Relaxed structures from a DFT study of N2H4 adsorbed on N/Ti-terminated TiN(100)

They can include metastable forms and reference structures, such as a clean host or a free molecule. Learned potentials proposed many of the starting structures, and made any amorphous part.

A slab (H4N50Ti48), relaxed in rev-vdW-DF2 with the first 48 atoms held:
102
Lattice="10.7848 0 0 -4.148 9.9552 0 0 0 22.5" pbc="T T F"
N 0.01 0 6
Ti 2.084 0.415 6
N 4.158 0.83 6
Ti 6.232 1.244 6
N 8.306 1.659 6
Ti -0.405 2.074 6
N 1.669 2.489 6
Ti 3.743 2.904 6
N 5.817 3.318 6
Ti 7.891 3.733 6
N -0.82 4.148 6
Ti 1.254 4.563 6
N 3.328 4.978 6
Ti 5.402 5.392 6
N 7.476 5.807 6
Ti -1.234 6.222 6
N 0.84 6.637 6
Ti 2.914 7.052 6
N 4.988 7.466 6
Ti 7.062 7.881 6
N -1.649 8.296 6
Ti 0.425 8.711 6
N 2.499 9.126 6
Ti 4.573 9.54 6
Ti 0.01 0 8.115
N 2.084 0.415 8.115
Ti 4.158 0.83 8.115
N 6.232 1.244 8.115
Ti 8.306 1.659 8.115
N -0.405 2.074 8.115
Ti 1.669 2.489 8.115
N 3.743 2.904 8.115
Ti 5.817 3.318 8.115
N 7.891 3.733 8.115
Ti -0.82 4.148 8.115
N 1.254 4.563 8.115
Ti 3.328 4.978 8.115
N 5.402 5.392 8.115
Ti 7.476 5.807 8.115
N -1.234 6.222 8.115
Ti 0.84 6.637 8.115
N 2.914 7.052 8.115
Ti 4.988 7.466 8.115
N 7.062 7.881 8.115
Ti -1.649 8.296 8.115
N 0.425 8.711 8.115
Ti 2.499 9.126 8.115
N 4.573 9.54 8.115
N 0.008 0.002 10.239
Ti 2.078 0.407 10.217
N 4.158 0.83 10.239
Ti 6.233 1.268 10.232
N 8.301 1.663 10.244
Ti -0.417 2.069 10.218
N 1.669 2.488 10.243
Ti 3.756 2.923 10.227
N 5.815 3.32 10.247
Ti 7.871 3.724 10.231
N -0.82 4.148 10.245
Ti 1.274 4.572 10.231
N 3.33 4.976 10.246
Ti 5.389 5.373 10.227
N 7.477 5.808 10.244
Ti -1.223 6.227 10.218
N 0.844 6.633 10.244
Ti 2.912 7.028 10.232
N 4.987 7.467 10.239
Ti 7.068 7.889 10.217
N -1.647 8.295 10.239
Ti 0.425 8.698 10.218
N 2.499 9.126 10.246
Ti 4.573 9.553 10.218
Ti 0.01 0.001 12.234
Ti 4.153 0.811 12.22
Ti 8.303 1.661 12.242
Ti 1.656 2.48 12.229
Ti -0.82 4.148 12.235
Ti 7.489 5.816 12.229
Ti 0.842 6.636 12.242
Ti 4.993 7.485 12.22
Ti -1.65 8.295 12.234
Ti 2.499 9.126 12.237
N 3.723 2.876 12.338
Ti 5.817 3.334 12.305
Ti 3.328 4.963 12.304
N 5.422 5.42 12.338
N 2.082 0.411 12.389
N 6.223 1.24 12.408
N -0.408 2.073 12.389
N 7.896 3.742 12.403
N 1.249 4.554 12.402
N -1.231 6.223 12.389
N 2.922 7.056 12.408
N 7.063 7.885 12.389
N 0.426 8.707 12.388
N 4.572 9.544 12.388
H 4.474 2.741 14.573
N 5.039 3.598 14.593
N 4.093 4.701 14.59
H 4.656 5.559 14.578
H 5.609 3.602 15.448
H 3.514 4.694 15.44

A slab (H4N50Ti48), relaxed in rev-vdW-DF2 with the first 48 atoms held:
102
Lattice="10.7848 0 0 -4.148 9.9552 0 0 0 22.5" pbc="T T F"
N 0.01 0 6
Ti 2.084 0.415 6
N 4.158 0.83 6
Ti 6.232 1.244 6
N 8.306 1.659 6
Ti -0.405 2.074 6
N 1.669 2.489 6
Ti 3.743 2.904 6
N 5.817 3.318 6
Ti 7.891 3.733 6
N -0.82 4.148 6
Ti 1.254 4.563 6
N 3.328 4.978 6
Ti 5.402 5.392 6
N 7.476 5.807 6
Ti -1.234 6.222 6
N 0.84 6.637 6
Ti 2.914 7.052 6
N 4.988 7.466 6
Ti 7.062 7.881 6
N -1.649 8.296 6
Ti 0.425 8.711 6
N 2.499 9.126 6
Ti 4.573 9.54 6
Ti 0.01 0 8.115
N 2.084 0.415 8.115
Ti 4.158 0.83 8.115
N 6.232 1.244 8.115
Ti 8.306 1.659 8.115
N -0.405 2.074 8.115
Ti 1.669 2.489 8.115
N 3.743 2.904 8.115
Ti 5.817 3.318 8.115
N 7.891 3.733 8.115
Ti -0.82 4.148 8.115
N 1.254 4.563 8.115
Ti 3.328 4.978 8.115
N 5.402 5.392 8.115
Ti 7.476 5.807 8.115
N -1.234 6.222 8.115
Ti 0.84 6.637 8.115
N 2.914 7.052 8.115
Ti 4.988 7.466 8.115
N 7.062 7.881 8.115
Ti -1.649 8.296 8.115
N 0.425 8.711 8.115
Ti 2.499 9.126 8.115
N 4.573 9.54 8.115
N 0.013 0.002 10.244
Ti 2.105 0.423 10.232
N 4.158 0.829 10.235
Ti 6.211 1.236 10.232
N 8.302 1.658 10.245
Ti -0.4 2.079 10.218
N 1.67 2.488 10.243
Ti 3.744 2.881 10.232
N 5.817 3.318 10.243
Ti 7.895 3.736 10.22
N -0.819 4.148 10.24
Ti 1.252 4.557 10.219
N 3.328 4.974 10.245
Ti 5.404 5.397 10.22
N 7.476 5.807 10.241
Ti -1.236 6.217 10.22
N 0.84 6.641 10.244
Ti 2.916 7.058 10.218
N 4.987 7.467 10.24
Ti 7.058 7.878 10.22
N -1.649 8.296 10.24
Ti 0.424 8.733 10.232
N 2.497 9.126 10.243
Ti 4.568 9.536 10.219
Ti 0.004 -0.001 12.232
Ti 8.309 1.661 12.234
Ti 1.661 2.495 12.234
Ti 5.822 3.325 12.232
Ti -0.821 4.149 12.236
Ti 3.329 4.982 12.234
Ti 7.476 5.807 12.235
Ti 0.841 6.631 12.233
Ti 4.989 7.465 12.236
Ti -1.654 8.289 12.229
Ti 2.508 9.12 12.234
Ti 4.159 0.831 12.321
N 2.071 0.412 12.395
N 6.245 1.248 12.392
N -0.407 2.074 12.388
N 3.741 2.917 12.392
N 7.891 3.734 12.388
N 1.254 4.564 12.388
N 5.403 5.392 12.388
N -1.234 6.222 12.39
N 2.915 7.05 12.388
N 7.062 7.881 12.39
N 0.427 8.697 12.395
N 4.574 9.54 12.388
N 4.16 0.837 14.588
H 5.129 0.821 14.93
H 3.779 1.728 14.926
H -0.309 8.867 14.956
H -1.651 9.771 14.954
N -0.696 9.742 15.339

A slab (H4N50Ti48), relaxed in rev-vdW-DF2 with the first 48 atoms held:
102
Lattice="10.7848 0 0 -4.148 9.9552 0 0 0 22.5" pbc="T T F"
N 0.01 0 6
Ti 2.084 0.415 6
N 4.158 0.83 6
Ti 6.232 1.244 6
N 8.306 1.659 6
Ti -0.405 2.074 6
N 1.669 2.489 6
Ti 3.743 2.904 6
N 5.817 3.318 6
Ti 7.891 3.733 6
N -0.82 4.148 6
Ti 1.254 4.563 6
N 3.328 4.978 6
Ti 5.402 5.392 6
N 7.476 5.807 6
Ti -1.234 6.222 6
N 0.84 6.637 6
Ti 2.914 7.052 6
N 4.988 7.466 6
Ti 7.062 7.881 6
N -1.649 8.296 6
Ti 0.425 8.711 6
N 2.499 9.126 6
Ti 4.573 9.54 6
Ti 0.01 0 8.115
N 2.084 0.415 8.115
Ti 4.158 0.83 8.115
N 6.232 1.244 8.115
Ti 8.306 1.659 8.115
N -0.405 2.074 8.115
Ti 1.669 2.489 8.115
N 3.743 2.904 8.115
Ti 5.817 3.318 8.115
N 7.891 3.733 8.115
Ti -0.82 4.148 8.115
N 1.254 4.563 8.115
Ti 3.328 4.978 8.115
N 5.402 5.392 8.115
Ti 7.476 5.807 8.115
N -1.234 6.222 8.115
Ti 0.84 6.637 8.115
N 2.914 7.052 8.115
Ti 4.988 7.466 8.115
N 7.062 7.881 8.115
Ti -1.649 8.296 8.115
N 0.425 8.711 8.115
Ti 2.499 9.126 8.115
N 4.573 9.54 8.115
N 0.013 0.002 10.245
Ti 2.104 0.423 10.232
N 4.158 0.829 10.235
Ti 6.212 1.234 10.229
N 8.303 1.658 10.243
Ti -0.399 2.078 10.219
N 1.671 2.487 10.243
Ti 3.743 2.88 10.232
N 5.817 3.318 10.241
Ti 7.896 3.737 10.219
N -0.819 4.147 10.24
Ti 1.253 4.555 10.218
N 3.329 4.974 10.245
Ti 5.403 5.399 10.219
N 7.476 5.808 10.24
Ti -1.237 6.217 10.22
N 0.84 6.64 10.242
Ti 2.916 7.06 10.222
N 4.986 7.467 10.241
Ti 7.056 7.878 10.22
N -1.649 8.296 10.243
Ti 0.426 8.732 10.235
N 2.497 9.127 10.245
Ti 4.565 9.535 10.221
Ti 0.005 0 12.234
Ti 8.308 1.662 12.233
Ti 1.662 2.493 12.235
Ti 5.824 3.327 12.228
Ti -0.823 4.148 12.235
Ti 3.33 4.979 12.235
Ti 7.476 5.807 12.234
Ti 0.841 6.625 12.229
Ti 4.988 7.466 12.237
Ti -1.66 8.29 12.23
Ti 2.507 9.128 12.245
Ti 4.163 0.834 12.313
N 2.072 0.41 12.393
N 6.245 1.252 12.376
N -0.406 2.074 12.388
N 3.744 2.914 12.398
N 7.891 3.735 12.388
N 1.254 4.563 12.388
N 5.403 5.394 12.388
N -1.235 6.221 12.39
N 2.913 7.049 12.391
N 7.061 7.881 12.389
N 0.423 8.694 12.387
N 4.574 9.543 12.388
N 4.212 0.813 14.608
H 0.536 8.842 14.58
H 3.234 0.881 14.917
H 4.699 1.666 14.897
N 0.754 9.642 15.187
H 0.41 9.453 16.133
